Relaxed point defects in Cu2ZnGeTe4 (I-4)

Each is one defect in a periodic cell, named by the atoms that it adds and removes. Nearby atoms may have rearranged, and its site needn't be the most stable one. Unless it was free, the lattice is the bulk crystal's, which may come from another functional.

One Cu vacancy (Cu11Ge6Te24Zn6, charge -1), relaxed in r2SCAN+rVV10:
47
Lattice="2.9957 -8.987 -5.9614 2.9957 8.987 -5.9614 8.987 -2.9957 5.9614" pbc="T T T"
Cu 5.959 -2.934 -9.005
Te 4.496 -4.396 -7.475
Te 7.497 -1.557 -7.452
Te 4.479 1.555 -7.452
Cu 2.997 -3.004 -5.964
Cu 8.992 -2.998 -5.971
Zn 5.967 -0.016 -5.973
Zn 5.924 -5.993 -5.94
Cu 2.998 2.985 -5.95
Te 4.403 -7.633 -4.587
Te 13.601 -4.35 -4.57
Te 7.537 -4.491 -4.499
Te 4.398 -1.501 -4.461
Te 10.418 -1.517 -4.475
Te 7.543 1.495 -4.492
Te 4.441 4.498 -4.495
Cu 3.047 -6.077 -3.051
Ge 5.996 -8.961 -3.005
Cu 8.988 -5.992 -2.985
Ge 5.985 -3.003 -2.984
Ge 11.994 -3.038 -2.998
Cu 8.985 -0.003 -2.974
Ge 5.989 2.998 -2.975
Cu 2.928 -0.045 -2.912
Te 7.501 -7.432 -1.468
Te 4.488 -4.59 -1.503
Te 10.474 -4.558 -1.466
Te 7.469 -1.428 -1.466
Te 4.471 1.444 -1.469
Te 10.494 1.432 -1.475
Te 7.507 4.548 -1.465
Te 10.626 -10.585 -1.395
Te 1.374 -1.41 -1.38
Zn 9.004 -9.054 -0.053
Zn 2.998 -2.964 -0.054
Cu 6.004 -5.99 -0.001
Zn 8.974 -2.993 0.01
Cu 5.979 0.015 0.012
Zn 9.058 3.032 0.048
Te 10.552 -7.524 1.459
Te 7.439 -4.514 1.506
Te 4.584 -1.512 1.501
Te 10.533 -1.49 1.495
Te 7.44 1.515 1.46
Ge 9.045 -6.009 2.997
Cu 6.058 -2.959 3.05
Ge 8.953 0.007 2.997

One Zn vacancy (Cu12Ge6Te24Zn5, charge -2), relaxed in r2SCAN+rVV10:
47
Lattice="2.9957 -8.987 -5.9614 2.9957 8.987 -5.9614 8.987 -2.9957 5.9614" pbc="T T T"
Ge 8.983 -0.093 -8.904
Cu 6.07 -2.916 -8.826
Cu 5.92 2.91 -8.845
Te 4.479 -4.405 -7.413
Te 7.395 -1.348 -7.292
Te 4.554 1.412 -7.278
Zn 5.985 -6.005 -5.965
Cu 8.887 -2.947 -6.033
Zn 11.965 0.007 -5.955
Cu 3.042 3.016 -6.03
Zn 5.989 5.957 -5.971
Cu 3.019 -2.949 -5.88
Cu 8.966 2.9 -5.9
Te 4.613 -1.439 -4.628
Te 7.347 1.423 -4.633
Te 7.539 -4.488 -4.483
Te 10.376 -1.502 -4.515
Te 4.453 -7.514 -4.448
Te 13.545 -4.462 -4.432
Te 4.403 4.531 -4.44
Cu 3.075 -0.076 -3.085
Cu 8.904 0.074 -3.079
Cu 9.001 -5.989 -2.995
Ge 5.903 -3 -3.023
Ge 6.05 2.987 -3.037
Cu 8.993 5.978 -2.98
Ge 12 -2.888 -2.936
Te 10.498 -10.555 -1.468
Te 7.495 -7.433 -1.502
Te 4.505 -4.613 -1.456
Te 10.508 -4.557 -1.49
Te 7.474 -1.455 -1.528
Te 1.53 -1.426 -1.507
Te 4.497 1.445 -1.519
Te 10.45 1.438 -1.505
Te 7.457 4.588 -1.457
Zn 8.974 -3.006 -0.033
Cu 0.03 -0.013 0.01
Cu 6.012 0.009 -0.044
Zn 9.005 3.045 0.01
Te 4.587 -1.511 1.438
Te 10.569 -1.495 1.435
Te 10.579 -7.519 1.503
Te 7.423 -4.537 1.466
Te 7.447 1.482 1.461
Ge 9.002 -6.007 2.98
Ge 9.021 -0.014 2.977

One Ge vacancy (Cu12Ge5Te24Zn6, charge -4), relaxed in r2SCAN+rVV10:
47
Lattice="2.9957 -8.987 -5.9614 2.9957 8.987 -5.9614 8.987 -2.9957 5.9614" pbc="T T T"
Cu 6.064 -3.063 -8.989
Ge 9.009 -0.031 -8.942
Cu 5.972 2.995 -8.872
Te 4.517 -4.434 -7.413
Te 7.511 -1.589 -7.446
Te 4.476 1.567 -7.344
Zn 6.05 -6.154 -6.043
Cu 3.005 -2.983 -5.968
Cu 9.094 -3.012 -6.008
Zn 11.972 -0.012 -5.956
Cu 3.006 8.972 -5.958
Zn 6.193 0.073 -5.902
Cu 8.971 2.881 -5.911
Cu 2.999 3.119 -5.925
Zn 5.822 5.947 -5.872
Te 7.55 -4.488 -4.553
Te 13.575 -4.532 -4.462
Te 4.466 -1.475 -4.522
Te 4.413 -7.491 -4.441
Te 10.406 -1.487 -4.45
Te 7.462 1.596 -4.357
Te 4.529 4.379 -4.373
Cu 9.02 -5.989 -3.046
Ge 5.963 -3.046 -2.996
Ge 12.046 -2.963 -3.005
Cu 8.922 0.037 -3.012
Cu 3.065 0.052 -2.968
Ge 11.951 2.996 -2.929
Cu 8.894 5.939 -2.908
Te 4.595 1.545 -1.609
Te 7.351 4.431 -1.592
Te 10.463 -10.582 -1.485
Te 7.522 -7.406 -1.504
Te 10.493 -4.533 -1.508
Te 1.532 -1.39 -1.521
Te 7.447 -1.44 -1.485
Te 10.421 1.437 -1.463
Te 4.485 -4.562 -1.396
Cu 5.883 0.033 -0.056
Zn 8.917 3.153 -0.085
Zn 8.951 -2.993 -0.004
Te 7.436 1.47 1.406
Te 10.552 -7.479 1.492
Te 7.4 -4.513 1.484
Te 4.554 -1.52 1.459
Te 10.544 -1.473 1.452
Ge 8.983 0.015 2.987

One Ge vacancy (Cu12Ge5Te24Zn6, charge -2), relaxed in r2SCAN+rVV10:
47
Lattice="2.9957 -8.987 -5.9614 2.9957 8.987 -5.9614 8.987 -2.9957 5.9614" pbc="T T T"
Cu 6.034 -3.056 -8.95
Ge 9.005 -0.019 -8.939
Cu 5.978 2.992 -8.884
Te 4.521 -4.445 -7.403
Te 7.52 -1.59 -7.434
Te 4.469 1.57 -7.367
Zn 6.067 -6.178 -6.038
Cu 3 -2.991 -5.966
Cu 9.098 -3.029 -6.019
Cu 3.003 8.978 -5.961
Zn 11.982 -0.007 -5.945
Zn 6.138 0.07 -5.895
Cu 8.956 2.904 -5.934
Cu 2.994 3.087 -5.915
Zn 5.858 5.941 -5.877
Te 7.559 -4.498 -4.567
Te 13.588 -4.519 -4.461
Te 4.453 -1.487 -4.516
Te 10.402 -1.497 -4.467
Te 4.416 -7.489 -4.448
Te 7.484 1.602 -4.38
Te 4.5 4.384 -4.392
Cu 8.992 -5.998 -3.042
Ge 5.984 -3.035 -3.01
Ge 12.019 -2.984 -2.972
Cu 3.06 0.044 -2.951
Cu 8.952 0.035 -3
Ge 11.968 3 -2.929
Cu 8.915 5.949 -2.938
Te 4.614 1.564 -1.665
Te 7.391 4.446 -1.619
Te 10.46 -10.584 -1.484
Te 7.514 -7.407 -1.487
Te 10.475 -4.556 -1.498
Te 1.531 -1.391 -1.497
Te 7.448 -1.417 -1.488
Te 4.494 -4.549 -1.428
Te 10.424 1.444 -1.446
Cu 5.871 0.043 -0.069
Zn 8.953 -2.99 0.01
Zn 8.913 3.153 -0.044
Te 7.425 1.473 1.412
Te 10.556 -7.48 1.496
Te 7.403 -4.513 1.482
Te 4.557 -1.506 1.452
Te 10.538 -1.482 1.473
Ge 8.972 0.015 3

One Ge vacancy (Cu12Ge5Te24Zn6, charge -3, atomic moments summing to 0.8 μB), relaxed in r2SCAN+rVV10:
47
Lattice="2.9957 -8.987 -5.9614 2.9957 8.987 -5.9614 8.987 -2.9957 5.9614" pbc="T T T"
Cu 6.04 -3.056 -8.955
Ge 9.008 -0.024 -8.944
Cu 5.976 2.993 -8.877
Te 4.519 -4.448 -7.402
Te 7.515 -1.581 -7.434
Te 4.465 1.57 -7.36
Zn 6.067 -6.176 -6.041
Cu 3.003 -2.988 -5.967
Cu 9.095 -3.018 -6.015
Cu 3.003 8.977 -5.96
Zn 11.978 -0.01 -5.95
Zn 6.148 0.075 -5.902
Cu 8.968 2.898 -5.925
Cu 2.995 3.1 -5.913
Zn 5.839 5.946 -5.878
Te 7.557 -4.496 -4.561
Te 13.579 -4.527 -4.463
Te 4.457 -1.483 -4.515
Te 10.401 -1.491 -4.458
Te 4.415 -7.49 -4.446
Te 7.474 1.598 -4.377
Te 4.509 4.386 -4.383
Cu 9.007 -5.994 -3.044
Ge 5.978 -3.041 -3.007
Ge 12.028 -2.977 -2.988
Cu 3.063 0.046 -2.954
Cu 8.938 0.037 -3.002
Ge 11.963 2.997 -2.932
Cu 8.908 5.949 -2.924
Te 4.614 1.552 -1.639
Te 7.372 4.444 -1.606
Te 10.464 -10.58 -1.485
Te 7.519 -7.408 -1.494
Te 10.485 -4.546 -1.501
Te 1.528 -1.391 -1.508
Te 7.448 -1.433 -1.486
Te 10.428 1.439 -1.455
Te 4.491 -4.553 -1.413
Cu 5.88 0.033 -0.066
Zn 8.916 3.15 -0.073
Zn 8.955 -2.991 0.003
Te 7.43 1.474 1.405
Te 10.555 -7.48 1.493
Te 7.405 -4.51 1.486
Te 4.555 -1.514 1.454
Te 10.539 -1.479 1.47
Ge 8.974 0.019 2.992

One Ge vacancy (Cu12Ge5Te24Zn6, charge -1, atomic moments summing to 0.7 μB), relaxed in r2SCAN+rVV10:
47
Lattice="2.9957 -8.987 -5.9614 2.9957 8.987 -5.9614 8.987 -2.9957 5.9614" pbc="T T T"
Cu 6.019 -3.034 -8.974
Cu 5.985 2.983 -8.899
Te 4.514 -4.429 -7.422
Te 7.511 -1.581 -7.441
Te 4.484 1.573 -7.367
Zn 6.072 -6.135 -6.065
Cu 2.999 -2.993 -5.959
Cu 9.088 -3.014 -6.03
Zn 11.976 -0.001 -5.946
Zn 6.125 0.068 -5.875
Cu 8.954 2.912 -5.919
Cu 2.997 3.066 -5.899
Zn 5.886 5.925 -5.849
Te 7.569 -4.494 -4.573
Te 4.428 -7.473 -4.483
Te 13.568 -4.501 -4.483
Te 4.451 -1.501 -4.504
Te 10.404 -1.5 -4.472
Te 7.485 1.595 -4.355
Te 4.492 4.374 -4.369
Ge 5.995 -8.984 -2.98
Cu 8.983 -5.991 -3.038
Ge 5.988 -3.04 -2.998
Ge 12.012 -2.979 -2.96
Cu 8.965 0.035 -3.003
Cu 3.042 0.02 -2.937
Ge 11.98 2.991 -2.935
Cu 8.91 5.959 -2.926
Te 4.61 1.522 -1.665
Te 7.365 4.45 -1.641
Te 10.466 -10.564 -1.492
Te 7.502 -7.401 -1.478
Te 10.476 -4.563 -1.492
Te 1.529 -1.415 -1.468
Te 7.472 -1.434 -1.489
Te 4.49 -4.565 -1.427
Te 10.451 1.44 -1.445
Cu 5.905 0.02 -0.08
Zn 8.915 3.151 -0.078
Zn 8.96 -3.005 0.023
Cu 0.004 0.001 -0.009
Te 7.417 1.493 1.406
Te 10.557 -7.489 1.491
Te 7.396 -4.512 1.506
Te 4.558 -1.486 1.453
Te 10.536 -1.495 1.485
Ge 8.972 0.026 2.985

One interstitial Te atom (Cu12Ge6Te25Zn6, charge -2), loosely relaxed in r2SCAN+rVV10:
49
Lattice="2.9957 -8.987 -5.9614 2.9957 8.987 -5.9614 8.987 -2.9957 5.9614" pbc="T T T"
Ge 8.977 -0.03 -8.958
Cu 5.957 -3.116 -8.925
Te 4.71 1.548 -7.751
Te 7.463 -1.626 -7.473
Te 4.518 -4.383 -7.248
Cu 3.292 3.013 -6.286
Cu 9.027 -3.019 -6.029
Zn 5.99 0.007 -6.047
Zn 6.126 -5.914 -5.931
Cu 14.849 -3.065 -5.854
Cu 3.052 -2.881 -5.849
Zn 11.897 0.036 -5.832
Te 4.503 -7.536 -4.593
Te 4.414 4.498 -4.578
Te 13.482 -4.627 -4.459
Te 7.558 1.538 -4.548
Te 7.687 -4.518 -4.436
Te 10.349 -1.523 -4.437
Te 4.35 -1.26 -4.437
Cu 3.16 -5.891 -3.196
Ge 5.994 -2.926 -3.22
Ge 5.948 2.993 -3.064
Ge 11.975 -3.054 -3.021
Cu 8.906 0.013 -2.968
Ge 11.896 2.99 -2.983
Cu 8.846 -6.045 -2.793
Cu 2.347 0.504 -2.627
Te 7.481 4.65 -1.686
Te 10.541 -4.723 -1.571
Te 4.531 -4.471 -1.592
Te 4.403 1.472 -1.583
Te 7.435 -1.515 -1.532
Te 7.377 -7.45 -1.374
Te 1.377 -1.453 -1.422
Te 10.426 1.416 -1.43
Te 10.335 -10.535 -1.282
Zn 9.106 -3.077 -0.162
Cu 5.905 0.022 -0.193
Zn 3.03 -2.976 -0.05
Zn 8.823 3.1 -0.082
Cu 5.952 -5.855 0.004
Te 11.266 -2.024 0.891
Te 8.972 -0.174 1.279
Te 6.98 1.847 1.25
Te 7.48 -4.398 1.425
Te 4.584 -1.434 1.398
Te 10.523 -7.395 1.454
Cu 6.069 -2.874 2.899
Ge 9.71 -0.767 3.686

One interstitial Ge atom (Cu12Ge7Te24Zn6, charge +2), relaxed in r2SCAN+rVV10:
49
Lattice="2.9957 -8.987 -5.9614 2.9957 8.987 -5.9614 8.987 -2.9957 5.9614" pbc="T T T"
Cu 6.034 -2.998 -8.999
Te 7.496 -1.558 -7.464
Te 4.467 -4.429 -7.382
Te 4.518 1.575 -7.443
Cu 8.993 -2.973 -5.982
Zn 6.014 0 -5.972
Zn 11.946 0.025 -5.969
Cu 3.025 3.008 -5.991
Zn 6.034 -5.981 -5.935
Cu 2.994 -2.953 -5.946
Te 4.438 -7.479 -4.498
Te 7.581 -4.457 -4.493
Te 13.536 -4.38 -4.504
Te 4.452 -1.486 -4.5
Te 10.416 -1.504 -4.498
Te 7.603 1.497 -4.518
Te 4.629 4.472 -4.529
Ge 5.999 -8.986 -3.012
Cu 3.008 -5.982 -2.997
Cu 8.961 -5.954 -2.959
Ge 6.013 -2.977 -3.001
Cu 3.06 -0.001 -2.974
Cu 8.976 -0.031 -3.01
Ge 11.943 -2.951 -2.94
Ge 6.064 2.902 -2.944
Te 10.504 1.476 -1.595
Te 7.465 -7.422 -1.492
Te 4.52 -4.551 -1.514
Te 10.482 -4.547 -1.463
Te 1.498 -1.392 -1.506
Te 7.482 -1.405 -1.481
Te 4.503 1.431 -1.45
Te 7.467 4.588 -1.505
Te 10.419 -10.587 -1.44
Zn 3.091 -2.892 -0.125
Cu 6.002 -5.968 -0.027
Zn 8.957 -2.985 -0.049
Cu 6.019 0.018 0.007
Cu 0.04 0.051 -0.041
Zn 8.92 3.056 -0.041
Te 10.574 -7.501 1.434
Ge 10.708 1.55 1.422
Te 7.429 -4.486 1.45
Te 4.585 -1.482 1.472
Te 10.549 -1.542 1.5
Te 7.377 1.519 1.514
Ge 9.059 -5.944 2.894
Cu 6.002 -3.008 2.957
Ge 8.914 -0.046 3.042

Te in place of one Cu atom (Cu11Ge6Te25Zn6, charge +3), loosely relaxed in r2SCAN+rVV10:
48
Lattice="2.9957 -8.987 -5.9614 2.9957 8.987 -5.9614 8.987 -2.9957 5.9614" pbc="T T T"
Cu 6.063 -3.052 -8.856
Cu 5.925 3.042 -8.882
Ge 9.066 -0.082 -8.839
Te 4.466 -4.432 -7.403
Te 7.486 -1.568 -7.382
Te 4.492 1.566 -7.403
Zn 6.086 -5.933 -6.048
Cu 8.982 2.988 -5.95
Cu 8.981 -3.016 -5.946
Zn 6.006 0.027 -5.945
Zn 6.034 5.887 -5.853
Zn 11.899 0.042 -5.847
Te 7.569 -4.488 -4.458
Te 4.462 -1.526 -4.529
Te 10.379 -1.525 -4.465
Te 7.564 1.503 -4.482
Te 4.407 4.458 -4.468
Te 4.617 -7.296 -4.258
Te 13.335 -4.73 -4.254
Cu 3.075 0.049 -3.09
Ge 11.92 2.931 -3.058
Cu 8.894 5.957 -3.082
Cu 8.986 -5.983 -2.954
Ge 5.999 -2.989 -2.978
Cu 8.967 -0.001 -2.973
Ge 6.005 2.985 -2.999
Ge 11.911 -2.941 -2.89
Te 10.218 -10.315 -1.739
Te 1.774 -1.641 -1.712
Te 4.516 -4.568 -1.469
Te 7.475 -1.424 -1.475
Te 4.509 1.43 -1.505
Te 10.489 1.408 -1.483
Te 7.448 4.587 -1.503
Te 7.496 -7.397 -1.449
Te 10.457 -4.561 -1.438
Zn 8.908 2.954 -0.138
Cu 11.977 -5.976 -0.003
Zn 8.952 -2.988 -0.014
Te 0.025 -0.01 -0.036
Cu 6.013 0.038 -0.036
Cu 11.984 0.01 -0.006
Te 10.568 -7.493 1.442
Te 10.552 -1.502 1.428
Te 4.551 -1.448 1.404
Te 7.408 -4.492 1.457
Te 7.394 1.53 1.456
Ge 9.047 0.067 2.875

Te in place of one Cu atom (Cu11Ge6Te25Zn6, charge +1), loosely relaxed in r2SCAN+rVV10:
48
Lattice="2.9957 -8.987 -5.9614 2.9957 8.987 -5.9614 8.987 -2.9957 5.9614" pbc="T T T"
Cu 6.012 -3.045 -8.982
Te 5.173 3.085 -8.935
Te 7.532 -1.623 -7.5
Te 4.531 -4.438 -7.429
Te 4.129 1.178 -7.123
Zn 11.898 -0.112 -6.052
Cu 9.034 -3.009 -6.001
Cu 3.137 -2.907 -6.001
Zn 6.029 -5.984 -5.938
Zn 6.151 -0.095 -5.933
Te 4.548 -7.581 -4.476
Te 7.622 -4.487 -4.497
Te 13.575 -4.534 -4.521
Te 10.41 -1.525 -4.487
Te 7.611 1.527 -4.522
Te 4.492 4.473 -4.518
Te 4.506 -1.495 -4.42
Ge 6.054 -9.079 -3.047
Cu 8.951 -6.055 -2.983
Ge 11.884 -3.17 -3.05
Ge 6.153 -2.941 -2.97
Cu 3.05 0.04 -2.961
Cu 9.04 0.041 -3.022
Ge 6.022 2.976 -2.991
Cu 8.975 6.043 -2.897
Te 7.446 -7.5 -1.523
Te 10.401 -4.634 -1.456
Te 4.704 -4.479 -1.483
Te 7.59 -1.332 -1.473
Te 10.531 1.455 -1.525
Te 7.517 4.522 -1.475
Te 10.537 -10.586 -1.408
Te 1.589 -1.415 -1.445
Te 4.534 1.444 -1.448
Cu 6.075 -5.991 -0.022
Zn 3.082 -3.036 -0.025
Zn 8.985 -2.954 0.014
Cu 0.089 -0.035 0.035
Cu 6.033 0.001 0
Zn 9.003 2.947 -0.019
Cu 11.885 0.08 0.094
Te 10.166 -7.068 1.125
Te 7.311 -4.363 1.466
Te 4.647 -1.545 1.45
Te 7.439 1.488 1.492
Te 10.515 -1.477 1.552
Ge 8.895 -5.772 3.013
Ge 8.959 0.004 3.037

Cu in place of one Te atom (Cu13Ge6Te23Zn6, charge -1), relaxed in r2SCAN+rVV10:
48
Lattice="2.9957 -8.987 -5.9614 2.9957 8.987 -5.9614 8.987 -2.9957 5.9614" pbc="T T T"
Cu 6.057 -2.943 -8.968
Ge 8.78 0.14 -8.874
Cu 5.882 3.156 -8.846
Te 4.526 -4.44 -7.508
Te 4.601 1.506 -7.439
Te 7.591 -1.69 -7.317
Cu 3.285 -8.501 -6.067
Zn 5.139 -6.621 -6.017
Cu 3.086 3.002 -5.993
Zn 6.07 -0.119 -5.932
Zn 11.943 -0.064 -5.947
Cu 8.943 -3.263 -5.823
Te 7.273 -4.766 -4.585
Te 13.794 -4.262 -4.558
Te 10.391 -1.611 -4.485
Te 4.406 -1.526 -4.482
Te 7.573 1.501 -4.494
Te 4.495 4.5 -4.488
Cu 4.188 -7.622 -4.063
Ge 6.039 -3.042 -3.054
Cu 8.932 -5.987 -3.048
Ge 12.056 -3.008 -3.006
Cu 3.011 0.031 -3.002
Cu 9.019 -0.013 -3
Ge 5.992 2.965 -2.936
Te 10.482 -10.474 -1.592
Te 10.502 -4.569 -1.55
Te 4.546 -4.55 -1.473
Te 7.46 -1.41 -1.498
Te 10.556 1.434 -1.514
Te 7.536 4.556 -1.477
Te 7.529 -7.467 -1.443
Te 1.543 -1.343 -1.405
Te 4.414 1.473 -1.409
Cu 12.009 -6.01 -0.078
Zn 9.012 -2.966 -0.071
Cu 6.057 -6.004 0
Zn 3.074 -2.935 0.043
Cu 5.975 0.038 0
Zn 9.177 3.104 -0.015
Te 10.551 -7.485 1.419
Te 10.571 -1.464 1.427
Te 7.479 1.596 1.37
Te 7.455 -4.455 1.453
Te 4.497 -1.361 1.555
Cu 5.973 -2.973 2.934
Ge 8.982 0.096 2.893
Ge 9.046 -5.926 2.987

Cu in place of one Ge atom (Cu13Ge5Te24Zn6, charge -3), relaxed in r2SCAN+rVV10:
48
Lattice="2.9957 -8.987 -5.9614 2.9957 8.987 -5.9614 8.987 -2.9957 5.9614" pbc="T T T"
Cu 6.034 -3.023 -8.971
Ge 9.008 -0.029 -8.939
Cu 5.977 2.994 -8.886
Te 4.513 -4.421 -7.422
Te 7.514 -1.592 -7.437
Te 4.483 1.561 -7.37
Zn 6.022 -6.096 -6.023
Cu 3.001 -2.984 -5.966
Cu 9.062 -2.997 -5.968
Zn 11.988 -0.007 -5.951
Cu 9.002 2.924 -5.959
Zn 6.118 0.038 -5.931
Zn 5.868 5.951 -5.913
Te 7.549 -4.49 -4.538
Te 13.559 -4.509 -4.467
Te 4.448 -1.479 -4.511
Te 10.418 -1.482 -4.452
Te 4.419 -7.491 -4.446
Te 7.516 1.549 -4.446
Te 4.461 4.43 -4.432
Cu 9.02 -5.985 -3.036
Ge 5.973 -3.025 -2.997
Ge 12.024 -2.971 -2.995
Cu 3.022 0.028 -2.987
Cu 8.932 0.021 -2.997
Cu 5.996 2.98 -2.986
Ge 11.953 2.991 -2.948
Cu 8.946 5.956 -2.923
Te 10.483 -10.566 -1.476
Te 7.533 -7.419 -1.506
Te 10.487 -4.539 -1.496
Te 1.507 -1.407 -1.512
Te 7.458 -1.434 -1.481
Te 10.43 1.429 -1.474
Te 4.539 1.47 -1.535
Te 7.422 4.491 -1.517
Te 4.494 -4.558 -1.423
Zn 8.954 -2.993 -0.004
Cu 0.013 -0.009 0.006
Cu 5.927 0 -0.014
Cu 11.978 0.072 0.005
Zn 8.95 3.088 -0.049
Te 7.44 1.471 1.428
Te 10.557 -7.477 1.493
Te 7.402 -4.509 1.48
Te 4.553 -1.537 1.473
Te 10.546 -1.48 1.451
Ge 8.996 0.009 2.987

Cu in place of one Ge atom (Cu13Ge5Te24Zn6, charge -1), relaxed in r2SCAN+rVV10:
48
Lattice="2.9957 -8.987 -5.9614 2.9957 8.987 -5.9614 8.987 -2.9957 5.9614" pbc="T T T"
Cu 6.029 -3.044 -8.957
Ge 9.004 -0.019 -8.934
Cu 5.976 2.996 -8.896
Te 4.529 -4.44 -7.417
Te 7.514 -1.594 -7.437
Te 4.473 1.574 -7.385
Zn 6.029 -6.11 -5.975
Cu 3.004 -2.995 -5.979
Cu 9.059 -3.005 -5.978
Cu 8.99 2.933 -5.979
Cu 3.001 8.978 -5.959
Zn 6.082 0.038 -5.922
Zn 11.991 0 -5.941
Zn 5.905 5.962 -5.919
Te 7.559 -4.49 -4.537
Te 13.577 -4.51 -4.468
Te 4.437 -1.492 -4.514
Te 10.41 -1.488 -4.467
Te 7.506 1.582 -4.467
Te 4.481 4.416 -4.459
Te 4.41 -7.498 -4.443
Cu 9.004 -5.992 -3.03
Ge 5.982 -3.014 -3.001
Ge 12.007 -2.984 -2.969
Cu 3.015 0.013 -2.988
Cu 8.94 0.038 -3.01
Cu 5.992 2.986 -2.954
Ge 11.969 2.996 -2.951
Cu 8.968 5.958 -2.949
Te 10.48 -10.567 -1.476
Te 7.529 -7.418 -1.497
Te 10.477 -4.554 -1.492
Te 1.506 -1.404 -1.497
Te 7.46 -1.407 -1.494
Te 10.429 1.438 -1.475
Te 4.527 1.464 -1.55
Te 7.455 4.506 -1.533
Te 4.5 -4.551 -1.449
Zn 8.955 -2.989 0.003
Cu 5.923 -0.004 -0.014
Cu 11.967 0.066 0.015
Zn 8.95 3.076 -0.008
Te 7.431 1.469 1.435
Te 10.563 -7.475 1.488
Te 7.405 -4.512 1.471
Te 4.56 -1.526 1.474
Te 10.543 -1.483 1.46
Ge 8.989 0.006 3

Cu in place of one Ge atom (Cu13Ge5Te24Zn6, charge -2, atomic moments summing to 0.8 μB), relaxed in r2SCAN+rVV10:
48
Lattice="2.9957 -8.987 -5.9614 2.9957 8.987 -5.9614 8.987 -2.9957 5.9614" pbc="T T T"
Cu 6.032 -3.04 -8.958
Ge 9.006 -0.023 -8.941
Cu 5.975 2.996 -8.888
Te 4.521 -4.439 -7.416
Te 7.515 -1.591 -7.437
Te 4.471 1.569 -7.377
Zn 6.029 -6.109 -5.991
Cu 3.004 -2.992 -5.975
Cu 9.059 -3 -5.973
Cu 8.995 2.929 -5.97
Cu 3.004 8.979 -5.957
Zn 6.093 0.038 -5.933
Zn 11.989 -0.002 -5.946
Zn 5.889 5.962 -5.925
Te 7.556 -4.491 -4.536
Te 13.574 -4.51 -4.465
Te 4.442 -1.487 -4.513
Te 10.413 -1.484 -4.46
Te 7.504 1.569 -4.459
Te 4.478 4.425 -4.451
Te 4.411 -7.494 -4.443
Cu 9.012 -5.99 -3.03
Ge 5.979 -3.019 -3.002
Ge 12.014 -2.979 -2.982
Cu 3.019 0.017 -2.99
Cu 8.936 0.034 -3.006
Cu 5.992 2.987 -2.96
Ge 11.963 2.994 -2.953
Cu 8.965 5.956 -2.939
Te 10.482 -10.563 -1.475
Te 7.528 -7.42 -1.502
Te 10.484 -4.547 -1.494
Te 1.503 -1.405 -1.506
Te 7.457 -1.421 -1.489
Te 10.43 1.437 -1.475
Te 4.53 1.463 -1.539
Te 7.446 4.503 -1.521
Te 4.499 -4.554 -1.437
Zn 8.956 -2.99 -0.005
Cu 5.924 -0.005 -0.014
Cu 11.969 0.073 0.014
Zn 8.953 3.082 -0.022
Te 7.434 1.469 1.432
Te 10.56 -7.476 1.49
Te 7.406 -4.511 1.472
Te 4.556 -1.535 1.475
Te 10.544 -1.483 1.457
Ge 8.991 0.007 2.991

Zn in place of one Ge atom (Cu12Ge5Te24Zn7, charge -2), relaxed in r2SCAN+rVV10:
48
Lattice="2.9957 -8.987 -5.9614 2.9957 8.987 -5.9614 8.987 -2.9957 5.9614" pbc="T T T"
Cu 6.017 -3.017 -8.955
Ge 9.004 -0.02 -8.941
Cu 5.979 2.991 -8.902
Te 4.5 -4.422 -7.426
Te 7.506 -1.584 -7.441
Te 4.482 1.556 -7.391
Zn 6.002 -6.059 -5.999
Cu 2.997 -2.991 -5.962
Cu 9.028 -2.984 -5.954
Zn 11.979 -0.009 -5.957
Cu 8.998 2.953 -5.97
Zn 6.072 0.021 -5.948
Zn 5.92 5.972 -5.933
Te 4.418 -7.494 -4.454
Te 7.546 -4.488 -4.521
Te 13.563 -4.497 -4.469
Te 4.443 -1.494 -4.503
Te 10.422 -1.491 -4.452
Te 7.554 1.497 -4.479
Te 4.438 4.469 -4.478
Cu 9.012 -5.986 -3.022
Ge 5.979 -3.018 -2.988
Ge 12.012 -2.983 -2.99
Cu 3.002 0.004 -2.987
Cu 8.963 0.003 -2.975
Zn 6.003 2.984 -2.99
Ge 11.96 2.988 -2.965
Cu 8.979 5.973 -2.945
Te 10.499 -10.547 -1.479
Te 7.52 -7.42 -1.501
Te 10.488 -4.546 -1.487
Te 1.494 -1.427 -1.503
Te 7.457 -1.431 -1.474
Te 4.497 1.439 -1.496
Te 10.449 1.436 -1.473
Te 7.467 4.541 -1.479
Te 4.493 -4.559 -1.443
Zn 8.958 -2.992 -0.008
Cu 0.013 -0.005 -0.002
Cu 5.943 -0.002 0.003
Cu 11.973 0.039 -0.004
Zn 8.97 3.066 -0.029
Te 7.438 1.479 1.437
Te 10.55 -7.485 1.486
Te 7.408 -4.509 1.473
Te 4.558 -1.528 1.481
Te 10.547 -1.489 1.457
Ge 8.998 0.012 2.975

Zn in place of one Ge atom (Cu12Ge5Te24Zn7, charge -1, atomic moments summing to 0.8 μB), relaxed in r2SCAN+rVV10:
48
Lattice="2.9957 -8.987 -5.9614 2.9957 8.987 -5.9614 8.987 -2.9957 5.9614" pbc="T T T"
Cu 6.005 -3.019 -8.953
Ge 9.004 -0.017 -8.934
Cu 5.979 2.991 -8.907
Te 4.512 -4.432 -7.42
Te 7.504 -1.588 -7.445
Te 4.483 1.566 -7.393
Zn 6.013 -6.071 -5.973
Cu 2.999 -2.994 -5.97
Cu 9.028 -2.983 -5.958
Cu 8.998 2.949 -5.982
Zn 6.067 0.019 -5.937
Zn 11.985 -0.001 -5.947
Zn 5.923 5.972 -5.932
Te 4.415 -7.5 -4.451
Te 7.554 -4.486 -4.523
Te 13.563 -4.493 -4.472
Te 4.442 -1.5 -4.508
Te 10.422 -1.491 -4.462
Te 7.555 1.513 -4.485
Te 4.433 4.47 -4.483
Cu 9.011 -5.989 -3.026
Ge 5.981 -3.018 -2.987
Ge 12.006 -2.984 -2.976
Cu 3.003 -0.001 -2.999
Cu 8.96 0.004 -2.984
Zn 6.001 2.99 -2.966
Ge 11.965 2.99 -2.961
Cu 8.983 5.973 -2.959
Te 10.49 -10.553 -1.478
Te 7.527 -7.417 -1.503
Te 4.493 -4.561 -1.45
Te 10.483 -4.552 -1.489
Te 1.498 -1.418 -1.502
Te 7.46 -1.424 -1.481
Te 4.494 1.429 -1.505
Te 10.439 1.437 -1.476
Te 7.479 4.555 -1.485
Zn 8.958 -2.993 0
Cu 0.011 -0.005 -0.003
Cu 5.943 -0.011 0
Cu 11.967 0.041 -0.002
Zn 8.961 3.066 -0.01
Te 7.437 1.472 1.439
Te 10.557 -7.479 1.486
Te 7.408 -4.513 1.468
Te 4.556 -1.525 1.478
Te 10.545 -1.485 1.456
Ge 8.995 0.008 2.989
